Relaxed surfaces of SrSiF6 (R-3m)

Miller indices refer to the conventional cell with roughly a = 6.9 Å, c = 6.7 Å. A slab's termination, or an adsorbate's site, needn't be the most stable one. Unless it was free, the lattice is the bulk crystal's, which may come from another functional.

A (11-20) slab (18 F, 3 Si and 3 Sr atoms), relaxed in r2SCAN:
24
Lattice="4.5917 0 0 -1.3887 5.8191 0 0 0 24.727" pbc="T T F"
F 0.582 2.211 7.672
F 2.621 3.608 7.672
F 2.457 1.42 8.807
Si 1.601 2.91 8.784
F 0.746 4.399 8.807
Sr 0 0 8.985
F 0.575 2.303 10.025
F 2.628 3.516 10.025
F 3.372 0.561 11.186
F -0.169 5.258 11.186
Si 2.296 0 12.363
F 1.574 1.526 12.363
Sr -0.694 2.91 12.363
F 1.629 4.293 12.363
F 3.372 0.561 13.541
F -0.169 5.258 13.541
F 0.575 2.303 14.702
F 2.628 3.516 14.702
Sr 0 0 15.742
F 2.457 1.42 15.92
Si 1.601 2.91 15.943
F 0.746 4.399 15.92
F 0.582 2.211 17.055
F 2.621 3.608 17.055

A (10-14) slab (42 F, 7 Si and 7 Sr atoms), relaxed in r2SCAN:
56
Lattice="6.9673 0 0 0 8.3443 0 0 0 27.3022" pbc="T T F"
F 2.269 5.031 7.734
F 4.698 5.031 7.734
F 3.484 6.98 8.547
Si 3.484 5.266 8.781
Sr 3.484 1.061 9.141
F 1.194 1.829 9.246
F 5.773 1.829 9.246
F 3.484 3.573 9.307
F 0 3.892 9.758
F 2.311 5.479 10.069
F 4.656 5.479 10.069
Si 0 2.333 10.338
Sr 0 6.355 10.497
F 0 0.766 11.025
F 2.302 7.93 10.961
F 4.665 7.93 10.961
F 1.185 2.75 11.498
F 5.783 2.75 11.498
F 3.484 1.521 11.593
Sr 3.484 4.105 11.95
Si 3.484 8.238 12.131
F 1.177 5.257 12.521
F 5.79 5.257 12.521
F 3.484 6.641 12.658
F 0 7.245 12.978
F 2.302 0.244 13.284
F 4.665 0.244 13.284
Sr 0 1.528 13.651
Si 0 5.7 13.651
F 2.302 2.813 14.018
F 4.665 2.813 14.018
F 0 4.156 14.324
F 3.484 4.76 14.644
F 1.177 6.144 14.782
F 5.79 6.144 14.782
Si 3.484 3.163 15.171
Sr 3.484 7.296 15.352
F 3.484 1.535 15.709
F 1.185 0.307 15.804
F 5.783 0.307 15.804
F 0 2.291 16.277
F 2.302 3.471 16.342
F 4.665 3.471 16.342
Sr 0 5.046 16.805
Si 0 0.723 16.964
F 2.311 5.922 17.233
F 4.656 5.922 17.233
F 0 7.509 17.545
F 3.484 7.828 17.995
F 1.194 1.228 18.056
F 5.773 1.228 18.056
Sr 3.484 1.996 18.162
Si 3.484 6.135 18.521
F 3.484 4.421 18.755
F 2.269 6.37 19.568
F 4.698 6.37 19.568

A (01-12) slab (24 F, 4 Si and 4 Sr atoms), relaxed in r2SCAN:
32
Lattice="4.5917 0 0 0 6.9673 0 0 0 27.2001" pbc="T T F"
F 1.621 3.484 7.704
F 4.427 2.204 8.702
F 4.427 4.763 8.702
Si 0.856 3.484 9.129
Sr 3.141 0 9.462
F 1.974 2.294 9.793
F 1.974 4.673 9.793
F 0.888 0 10.612
F 0.159 3.484 10.711
F 3.727 1.172 11.657
F 3.727 5.796 11.657
Sr 2.471 3.484 12.028
Si 0.231 0 12.208
F 1.316 1.18 12.695
F 1.316 5.787 12.695
F 0.181 3.484 13.457
F 4.142 0 13.743
F 3.007 2.304 14.505
F 3.007 4.664 14.505
Si 4.092 3.484 14.992
Sr 1.852 0 15.172
F 0.596 2.312 15.544
F 0.596 4.655 15.544
F 4.164 0 16.489
F 3.435 3.484 16.588
F 2.349 1.189 17.407
F 2.349 5.778 17.407
Sr 1.182 3.484 17.738
Si 3.467 0 18.071
F 4.487 1.279 18.498
F 4.487 5.688 18.498
F 2.702 0 19.496

A (10-10) slab (36 F, 6 Si and 6 Sr atoms), relaxed in r2SCAN:
48
Lattice="6.6424 0 0 0 6.9673 0 0 0 28.1812" pbc="T T F"
F 4.466 3.484 7.724
F 2.346 2.326 8.356
F 2.346 4.641 8.356
Si 3.37 3.484 8.989
Sr 0.098 3.484 9.21
F 4.368 2.274 9.725
F 4.368 4.693 9.725
F 2.245 0 9.784
F 0.159 1.173 10.218
F 0.159 5.794 10.218
F 2.397 3.484 10.432
Si 1.119 0 10.997
Sr 4.375 0 11.099
F 6.536 3.484 11.713
F 2.029 1.191 11.797
F 2.029 5.776 11.797
F 6.639 0 12.275
F 4.528 2.306 12.408
F 4.528 4.661 12.408
Sr 2.219 3.484 13.055
Si 5.533 3.484 13.087
F 4.315 0 13.727
F 6.54 2.3 13.749
F 6.54 4.667 13.749
F 2.316 1.183 14.432
F 2.316 5.784 14.432
F 4.542 3.484 14.454
Si 3.323 0 15.094
Sr 6.637 0 15.126
F 4.328 1.178 15.773
F 4.328 5.79 15.773
F 2.217 3.484 15.906
F 0.186 2.292 16.384
F 0.186 4.675 16.384
F 2.321 0 16.468
Sr 4.481 3.484 17.082
Si 1.095 3.484 17.184
F 6.459 0 17.749
F 2.056 2.31 17.963
F 2.056 4.657 17.963
F 6.612 3.484 18.397
F 4.488 1.209 18.456
F 4.488 5.758 18.456
Sr 2.116 0 18.971
Si 5.487 0 19.192
F 6.511 1.157 19.825
F 6.511 5.81 19.825
F 4.39 0 20.457

A (12-32) slab (36 F, 6 Si and 6 Sr atoms), relaxed in r2SCAN:
48
Lattice="5.9825 0 0 -1.0658 8.2759 0 0 0 28.0582" pbc="T T F"
F 4.093 1.155 7.653
F 0.051 0.709 9.045
F 3.149 7.386 8.982
Si 4.36 0.788 9.206
F 2.758 1.043 9.645
F 4.652 2.526 9.588
Sr 3.892 4.938 9.592
F 0.047 6.256 9.59
F 4.667 0.463 10.929
F 0.187 4.344 10.89
F 2.066 5.874 10.902
Sr 0.83 1.73 11.159
Si 0.405 6.004 11.207
F 2.962 3.469 11.445
F 0.649 7.638 11.518
F 4.721 6.158 11.554
F 2.991 1.479 12.734
F 4.916 2.933 12.79
F 0.716 5.687 12.828
Si 3.262 3.106 13.084
Sr 2.809 7.321 13.083
F 0.076 0.505 13.341
F 1.614 3.272 13.38
F 3.544 4.735 13.438
F 5.018 6.794 14.62
F 3.569 2.748 14.718
F 0.965 8.257 14.678
Si 0.383 0.147 14.975
Sr -0.23 4.208 14.975
F 1.863 5.842 15.23
F 4.711 0.32 15.268
F 0.653 1.774 15.324
F 1.93 3.891 16.541
F 3.84 5.371 16.505
F -0.383 8.06 16.613
Sr 2.815 1.523 16.899
Si 2.174 5.525 16.851
F 4.96 2.791 17.129
F 0.513 5.655 17.156
F 2.392 7.185 17.168
F 0.887 2.211 18.413
F 4.975 0.727 18.47
F 2.532 5.273 18.468
Sr 4.67 6.591 18.466
Si 5.267 2.465 18.852
F 3.594 2.544 19.013
F 5.413 4.143 19.076
F 5.534 2.098 20.405
